Relaxed point defects in Ti4Ta2C5 (C2/m)

Each is one defect in a periodic cell, named by the atoms that it adds and removes. Nearby atoms may have rearranged, and its site needn't be the most stable one. Unless it was free, the lattice is the bulk crystal's, which may come from another functional.

One interstitial H atom (C20HTa8Ti16), relaxed in r2SCAN with the lattice free:
45
Lattice="-6.2553 4.6589 -5.0395 -1.7623 0 -10.0677 -6.2553 -4.6589 -5.0395" pbc="T T T"
H -12.48 0.006 -17.634
Ti -11.533 -1.657 -16.357
Ti -11.533 1.669 -16.357
C -10.697 0.006 -15.116
Ti -7.173 -2.99 -13.87
Ti -9.857 -1.653 -13.871
Ta -12.388 0.006 -13.932
Ta -7.012 0.006 -13.928
Ti -9.857 1.666 -13.871
Ti -7.173 3.002 -13.87
C -8.912 -3.083 -12.597
C -6.225 -1.565 -12.594
C -6.225 1.577 -12.594
C -8.912 3.095 -12.597
Ti -7.968 -1.652 -11.321
Ta -10.81 0.006 -11.268
Ta -5.438 0.006 -11.261
Ti -7.968 1.664 -11.321
C -7.127 -3.089 -10.079
C -9.815 -1.557 -10.081
C -4.439 -1.555 -10.074
C -12.501 0.006 -10.083
C -7.124 0.006 -10.081
C -9.815 1.57 -10.081
C -4.439 1.567 -10.074
C -7.127 3.101 -10.079
Ta -8.811 0.006 -8.903
Ta -3.447 0.006 -8.895
Ti -6.29 -1.655 -8.835
Ti -6.29 1.667 -8.835
C -5.344 -3.084 -7.56
C -8.031 -1.564 -7.563
C -8.031 1.576 -7.563
C -5.344 3.096 -7.56
Ti -7.086 -2.993 -6.29
Ti -4.397 -1.655 -6.286
Ti -4.397 1.667 -6.286
Ti -7.086 3.005 -6.29
Ta -7.24 0.006 -6.226
Ta -1.876 0.006 -6.217
C -6.249 -1.555 -5.046
C -3.563 0.006 -5.04
C -6.249 1.567 -5.046
Ti -2.72 -1.652 -3.799
Ti -2.72 1.664 -3.799

One interstitial N atom (C30NTa12Ti24), relaxed in r2SCAN with the lattice free:
67
Lattice="-8.0479 4.653 -0.0128 0 -9.306 0 -3.6006 0 10.0592" pbc="T T T"
Ti -1.851 -6.304 1.23
Ta -4.447 -4.653 1.215
Ti -1.851 -3.002 1.23
Ti -4.524 -1.639 1.219
Ta -7.069 0 1.16
Ta -1.715 0 1.162
Ti -4.524 1.639 1.219
Ti -7.173 -3.069 1.282
Ti -7.173 3.069 1.282
C -0.912 -7.735 2.504
C -3.586 -6.224 2.504
N -6.273 -4.653 2.498
C -3.586 -3.082 2.504
C -6.273 -1.565 2.498
C -0.912 -1.571 2.504
C -6.273 1.565 2.498
Ti -5.373 -6.237 3.713
Ti -5.373 -3.069 3.713
Ti -2.648 -7.655 3.777
Ta -8.099 -4.653 3.78
Ta -2.784 -4.653 3.846
Ti -2.648 -1.651 3.777
Ti -8.022 -1.639 3.777
Ta -5.477 0 3.835
Ti -8.022 1.639 3.777
C -4.491 -7.749 5.025
C -1.812 -6.219 5.023
C -4.487 -4.653 5.029
C -7.175 -3.087 5.018
C -1.812 -3.087 5.023
C -4.491 -1.557 5.025
C -7.169 0 5.014
C -1.807 0 5.021
C -7.175 3.087 5.018
Ti -3.659 -6.316 6.248
Ta -6.18 -4.653 6.223
Ti -9.017 -3.003 6.246
Ti -3.659 -2.99 6.248
Ti -6.329 -1.66 6.247
Ta -8.861 0 6.201
Ta -3.487 0 6.193
Ti -6.329 1.66 6.247
Ti -9.017 3.004 6.246
C -2.711 -7.738 7.535
C -5.388 -6.221 7.532
C -5.388 -3.085 7.532
C -8.073 -1.57 7.527
C -2.711 -1.568 7.535
C -8.073 1.57 7.527
Ti -4.44 -7.643 8.819
Ti -7.13 -6.302 8.809
Ta -9.967 -4.653 8.831
Ti -7.13 -3.003 8.809
Ti -9.817 -1.66 8.807
Ti -4.44 -1.663 8.819
Ti -9.817 1.66 8.807
Ta -4.612 -4.653 8.874
Ta -7.286 0 8.853
C -6.287 -7.74 10.044
C -3.608 -6.21 10.042
C -6.292 -4.653 10.046
C -8.972 -3.087 10.036
C -3.608 -3.096 10.042
C -6.287 -1.566 10.044
C -8.978 0 10.041
C -3.612 0 10.038
C -8.972 3.087 10.036

One interstitial B atom (BC30Ta12Ti24), relaxed in r2SCAN with the lattice free:
67
Lattice="-8.0627 4.6607 -0.0088 0 -9.3214 0 -3.6122 0 10.0797" pbc="T T T"
C -2.685 -7.756 0.01
C -2.671 -4.661 -0.002
C -2.685 -1.565 0.01
C -5.375 0 0.005
Ta -4.447 -4.661 1.239
Ti -4.524 -1.646 1.242
Ta -7.069 0 1.184
Ta -1.704 0 1.186
Ti -4.524 1.646 1.242
Ti -1.846 -6.317 1.254
Ti -7.186 -3.062 1.293
Ti -1.846 -3.005 1.254
Ti -7.186 3.062 1.293
C -0.919 -7.74 2.53
C -3.57 -6.242 2.531
B -6.276 -4.661 2.526
C -3.57 -3.08 2.531
C -0.919 -1.581 2.53
C -6.276 -1.55 2.526
C -6.276 1.55 2.526
Ti -2.642 -7.665 3.807
Ti -5.365 -6.26 3.759
Ta -8.104 -4.661 3.814
Ti -5.365 -3.062 3.759
Ti -2.642 -1.656 3.807
Ti -8.027 -1.646 3.81
Ti -8.027 1.646 3.81
Ta -2.784 -4.661 3.876
Ta -5.482 0 3.868
C -9.866 -1.565 5.043
C -7.176 0 5.048
C -9.866 1.565 5.043
C -4.49 -7.769 5.065
C -4.475 -4.661 5.077
C -7.187 -3.087 5.066
C -4.49 -1.553 5.065
C -1.818 0 5.064
C -7.187 3.087 5.066
Ta -8.87 0 6.236
Ta -3.485 0 6.238
Ti -3.655 -6.326 6.285
Ta -6.18 -4.661 6.255
Ti -9.023 -3.005 6.284
Ti -3.655 -2.996 6.285
Ti -6.336 -1.665 6.285
Ti -6.336 1.665 6.285
Ti -9.023 3.005 6.284
C -5.393 -6.228 7.57
C -10.771 -3.093 7.562
C -5.393 -3.093 7.57
C -8.082 -1.569 7.566
C -8.082 1.57 7.566
C -10.771 3.093 7.562
Ti -7.14 -6.316 8.849
Ti -7.14 -3.005 8.849
Ti -9.827 -1.665 8.847
Ti -9.827 1.665 8.847
Ti -4.445 -7.656 8.856
Ta -9.984 -4.661 8.877
Ta -4.616 -4.661 8.903
Ti -4.445 -1.665 8.856
Ta -7.294 0 8.896
C -3.61 -6.214 10.076
C -8.976 -3.087 10.066
C -3.61 -3.108 10.076
C -3.626 0 10.064
C -8.976 3.087 10.066

One interstitial S atom (C30STa12Ti24), relaxed in r2SCAN with the lattice free:
67
Lattice="-8.1077 4.6772 0.0053 0 -9.3543 0 -3.6501 0 10.1117" pbc="T T T"
Ta -1.631 -0.004 1.136
Ti -1.842 -6.332 1.225
Ta -4.391 -4.681 1.171
Ti -7.259 -3.011 1.241
Ti -1.842 -3.03 1.225
Ti -4.585 -1.723 1.233
Ta -7.118 -0.004 1.169
Ti -4.585 1.715 1.233
Ti -7.259 3.004 1.241
C -3.613 -6.235 2.525
C -9 -3.099 2.525
C -3.613 -3.127 2.525
C -6.334 -1.586 2.53
S -3.613 -0.004 2.525
C -6.334 1.578 2.53
C -9 3.091 2.525
Ti -2.642 -7.639 3.817
Ti -5.384 -6.332 3.825
Ti -5.384 -3.03 3.825
Ti -8.075 -1.674 3.815
Ti -2.642 -1.723 3.817
Ti -8.075 1.666 3.815
Ta -8.216 -4.681 3.886
Ta -2.835 -4.681 3.879
Ta -5.595 -0.004 3.914
C -4.541 -7.783 5.072
C -9.922 -4.681 5.073
C -4.533 -4.681 5.057
C -7.236 -3.113 5.064
C -4.541 -1.579 5.072
C -9.924 -1.547 5.089
C -7.272 -0.004 5.094
C -9.924 1.54 5.089
C -7.236 3.105 5.064
Ta -6.228 -4.681 6.249
Ti -3.692 -6.347 6.305
Ti -9.094 -3.005 6.302
Ti -3.692 -3.015 6.305
Ti -6.398 -1.675 6.311
Ta -8.941 -0.004 6.264
Ta -3.518 -0.004 6.256
Ti -6.398 1.667 6.311
Ti -9.094 2.997 6.302
C -2.733 -7.78 7.567
C -5.438 -6.255 7.581
C -5.438 -3.107 7.581
C -8.144 -1.582 7.595
C -2.733 -1.582 7.567
C -8.144 1.574 7.595
Ti -4.478 -7.687 8.851
Ti -7.185 -6.347 8.857
Ta -10.043 -4.681 8.903
Ta -4.649 -4.681 8.913
Ti -7.185 -3.015 8.857
Ti -9.89 -1.68 8.866
Ti -4.478 -1.675 8.851
Ta -7.358 -0.004 8.906
Ti -9.89 1.672 8.866
C -6.335 -7.783 10.09
C -9.06 -6.224 10.079
C -11.711 -4.681 10.074
C -6.343 -4.681 10.105
C -9.06 -3.138 10.079
C -11.748 -1.572 10.103
C -6.335 -1.579 10.09
C -9.062 -0.004 10.094
C -11.748 1.564 10.103

One interstitial O atom (C30OTa12Ti24), relaxed in r2SCAN with the lattice free:
67
Lattice="-8.0582 4.6551 -0.0094 0 -9.3103 0 -3.6094 0 10.0609" pbc="T T T"
Ti -1.841 -6.299 1.235
Ta -4.385 -4.643 1.182
Ti -1.841 -2.988 1.235
Ti -4.522 -1.632 1.225
Ta -7.062 0.012 1.168
Ta -1.7 0.012 1.171
Ti -4.522 1.655 1.225
Ti -7.199 -3.01 1.26
Ti -7.199 3.033 1.26
C -3.588 -6.212 2.507
O -6.273 -4.643 2.504
C -8.957 -3.075 2.502
C -3.588 -3.075 2.507
C -6.273 -1.558 2.504
C -6.273 1.581 2.504
C -8.957 3.099 2.502
Ti -5.346 -6.277 3.749
Ti -5.346 -3.01 3.749
Ti -2.645 -7.643 3.783
Ta -8.161 -4.643 3.827
Ta -2.787 -4.643 3.847
Ti -8.023 -1.632 3.784
Ti -2.645 -1.644 3.783
Ta -5.483 0.012 3.841
Ti -8.023 1.655 3.784
C -1.806 -9.299 5.029
C -4.49 -7.739 5.028
C -1.808 -6.208 5.03
C -4.493 -4.643 5.023
C -7.176 -3.081 5.019
C -1.808 -3.079 5.03
C -4.49 -1.548 5.028
C -7.174 0.012 5.021
C -7.176 3.104 5.019
Ta -6.182 -4.643 6.22
Ta -8.868 0.012 6.207
Ta -3.493 0.012 6.2
Ti -3.657 -6.306 6.258
Ti -9.027 -2.989 6.259
Ti -3.657 -2.981 6.258
Ti -6.335 -1.646 6.259
Ti -6.335 1.669 6.259
Ti -9.027 3.012 6.259
C -2.709 -7.728 7.544
C -5.387 -6.214 7.535
C -5.387 -3.073 7.535
C -8.077 -1.56 7.535
C -2.709 -1.558 7.544
C -8.077 1.583 7.535
Ti -4.44 -7.636 8.821
Ti -7.128 -6.298 8.811
Ti -7.128 -2.989 8.811
Ti -4.44 -1.651 8.821
Ti -9.819 -1.646 8.81
Ti -9.819 1.669 8.81
Ta -9.972 -4.643 8.85
Ta -4.603 -4.643 8.879
Ta -7.286 0.012 8.863
C -6.288 -7.735 10.049
C -11.661 -4.643 10.047
C -6.288 -1.552 10.049
C -8.98 0.012 10.049
C -8.978 -6.206 10.051
C -3.606 -6.203 10.051
C -6.29 -4.643 10.051
C -8.978 -3.081 10.051
C -3.606 -3.084 10.051

One interstitial P atom (C30PTa12Ti24), relaxed in r2SCAN with the lattice free:
67
Lattice="-8.1083 4.679 0.0055 0 -9.358 0 -3.6506 0 10.1127" pbc="T T T"
Ti -1.841 -6.333 1.223
Ta -4.392 -4.683 1.172
Ti -7.262 -3.013 1.242
Ti -1.841 -3.032 1.223
Ti -4.576 -1.706 1.244
Ta -7.121 -0.004 1.167
Ta -1.656 -0.004 1.151
Ti -4.576 1.698 1.244
Ti -7.262 3.005 1.242
C -3.613 -6.231 2.525
C -8.992 -3.095 2.526
C -3.613 -3.135 2.525
C -6.344 -1.592 2.53
P -3.613 -0.004 2.525
C -6.344 1.584 2.53
C -8.992 3.087 2.526
Ti -2.651 -7.66 3.807
Ti -5.386 -6.333 3.828
Ti -5.386 -3.032 3.828
Ti -8.073 -1.674 3.814
Ti -2.651 -1.706 3.807
Ti -8.073 1.666 3.814
Ta -8.214 -4.683 3.889
Ta -2.835 -4.683 3.879
Ta -5.571 -0.004 3.9
C -4.545 -7.781 5.084
C -9.912 -4.683 5.087
C -4.532 -4.683 5.058
C -7.236 -3.114 5.064
C -4.545 -1.584 5.084
C -9.926 -1.547 5.09
C -7.273 -0.004 5.092
C -9.926 1.539 5.09
C -7.236 3.107 5.064
Ti -3.691 -6.353 6.304
Ta -6.226 -4.683 6.251
Ti -9.095 -3.007 6.301
Ti -3.691 -3.013 6.304
Ti -6.397 -1.675 6.311
Ta -8.939 -0.004 6.266
Ta -3.516 -0.004 6.261
Ti -6.397 1.667 6.311
Ti -9.095 2.999 6.301
C -2.734 -7.785 7.57
C -5.439 -6.256 7.582
C -5.439 -3.11 7.582
C -8.143 -1.581 7.594
C -2.734 -1.581 7.57
C -8.143 1.573 7.594
Ti -4.481 -7.691 8.852
Ti -7.187 -6.353 8.86
Ta -10.047 -4.683 8.903
Ta -4.651 -4.683 8.913
Ti -7.187 -3.013 8.86
Ti -9.891 -1.68 8.868
Ti -4.481 -1.675 8.852
Ta -7.361 -0.004 8.903
Ti -9.891 1.672 8.868
C -6.332 -7.781 10.08
C -9.06 -6.226 10.079
C -11.713 -4.683 10.077
C -6.345 -4.683 10.106
C -9.06 -3.14 10.079
C -11.75 -1.572 10.105
C -6.332 -1.584 10.08
C -9.073 -0.004 10.082
C -11.75 1.565 10.105

One interstitial Zn atom (C30Ta12Ti24Zn), relaxed in r2SCAN with the lattice free:
67
Lattice="-8.1207 4.6825 0.0049 0 -9.3651 0 -3.6556 0 10.101" pbc="T T T"
Ta -1.616 -0.004 1.122
Ti -1.856 -6.354 1.233
Ta -4.395 -4.686 1.173
Ti -7.275 -3.01 1.244
Ti -1.856 -3.018 1.233
Ti -4.61 -1.743 1.204
Ta -7.116 -0.004 1.176
Ti -4.61 1.735 1.204
Ti -7.275 3.003 1.244
C -3.619 -6.243 2.522
C -9.007 -3.097 2.521
C -3.619 -3.13 2.522
C -6.352 -1.594 2.528
Zn -3.619 -0.004 2.522
C -6.352 1.586 2.528
C -9.007 3.089 2.521
Ti -2.628 -7.63 3.841
Ti -5.381 -6.354 3.812
Ti -5.381 -3.018 3.812
Ti -8.084 -1.68 3.806
Ti -2.628 -1.743 3.841
Ti -8.084 1.672 3.806
Ta -8.242 -4.686 3.874
Ta -2.843 -4.686 3.871
Ta -5.622 -0.004 3.923
C -4.541 -4.686 5.05
C -4.553 -7.791 5.073
C -9.934 -4.686 5.063
C -7.243 -3.122 5.053
C -4.553 -1.582 5.073
C -9.94 -1.547 5.078
C -7.291 -0.004 5.089
C -9.94 1.539 5.078
C -7.243 3.115 5.053
Ta -6.239 -4.686 6.237
Ta -3.524 -0.004 6.225
Ti -3.703 -6.359 6.299
Ti -9.105 -3.015 6.304
Ti -3.703 -3.014 6.299
Ti -6.406 -1.682 6.308
Ta -8.96 -0.004 6.27
Ti -6.406 1.674 6.308
Ti -9.105 3.007 6.304
C -2.74 -7.791 7.562
C -5.447 -6.259 7.573
C -5.447 -3.113 7.573
C -8.153 -1.582 7.584
C -2.74 -1.582 7.562
C -8.153 1.574 7.584
Ti -4.487 -7.691 8.838
Ti -7.19 -6.359 8.846
Ti -7.19 -3.014 8.846
Ti -9.909 -1.675 8.846
Ti -4.487 -1.682 8.838
Ti -9.909 1.668 8.846
Ta -10.054 -4.686 8.881
Ta -4.654 -4.686 8.909
Ta -7.369 -0.004 8.921
C -6.34 -7.791 10.073
C -9.074 -6.229 10.073
C -11.723 -4.686 10.062
C -6.352 -4.686 10.096
C -9.074 -3.143 10.073
C -11.771 -1.568 10.097
C -6.34 -1.582 10.073
C -9.08 -0.004 10.087
C -11.771 1.56 10.097

One interstitial F atom (C30FTa12Ti24), relaxed in r2SCAN with the lattice free:
67
Lattice="-8.0826 4.6644 -0.0047 0 -9.3289 0 -3.6263 0 10.0752" pbc="T T T"
C -2.692 -7.773 0.002
C -2.692 -1.563 0.002
C -5.373 -0.004 0.007
Ta -1.628 -0.004 1.135
Ti -1.847 -6.326 1.233
Ta -4.382 -4.668 1.171
Ti -7.235 -3.003 1.231
Ti -1.847 -3.01 1.233
Ti -4.569 -1.712 1.211
Ta -7.081 -0.004 1.173
Ti -4.569 1.704 1.211
Ti -7.235 2.996 1.231
C -0.912 -7.767 2.51
C -3.599 -6.244 2.513
C -3.599 -3.092 2.513
C -6.285 -1.57 2.515
C -0.912 -1.57 2.51
F -3.599 -0.004 2.513
C -6.285 1.562 2.515
Ti -2.629 -7.624 3.815
Ti -5.35 -6.326 3.792
Ta -8.199 -4.668 3.848
Ti -5.35 -3.01 3.792
Ti -8.045 -1.669 3.79
Ti -2.629 -1.712 3.815
Ti -8.045 1.661 3.79
Ta -2.816 -4.668 3.855
Ta -5.57 -0.004 3.891
C -4.511 -4.668 5.033
C -7.205 -3.106 5.035
C -9.891 -1.557 5.041
C -4.506 -1.563 5.024
C -7.222 -0.004 5.048
C -1.825 -0.004 5.018
C -9.891 1.55 5.041
C -4.506 1.556 5.024
C -7.205 3.098 5.035
Ta -6.206 -4.668 6.216
Ta -8.908 -0.004 6.221
Ta -3.509 -0.004 6.217
Ti -3.67 -6.324 6.281
Ti -9.057 -3.004 6.276
Ti -3.67 -3.013 6.281
Ti -6.371 -1.67 6.283
Ti -6.371 1.662 6.283
Ti -9.057 2.997 6.276
C -2.716 -7.756 7.544
C -2.716 -1.58 7.544
C -5.412 -6.243 7.55
C -5.412 -3.094 7.55
C -8.108 -1.58 7.557
C -8.108 1.573 7.557
Ti -4.453 -7.667 8.818
Ti -7.154 -6.324 8.819
Ti -7.154 -3.013 8.819
Ti -9.85 -1.668 8.82
Ti -4.453 -1.67 8.818
Ti -9.85 1.66 8.82
Ta -9.999 -4.668 8.875
Ta -4.618 -4.668 8.884
Ta -7.315 -0.004 8.883
C -11.685 -4.668 10.048
C -6.313 -4.668 10.068
C -9.015 -3.115 10.055
C -11.701 -1.567 10.061
C -11.701 1.559 10.061
C -9.015 3.107 10.055
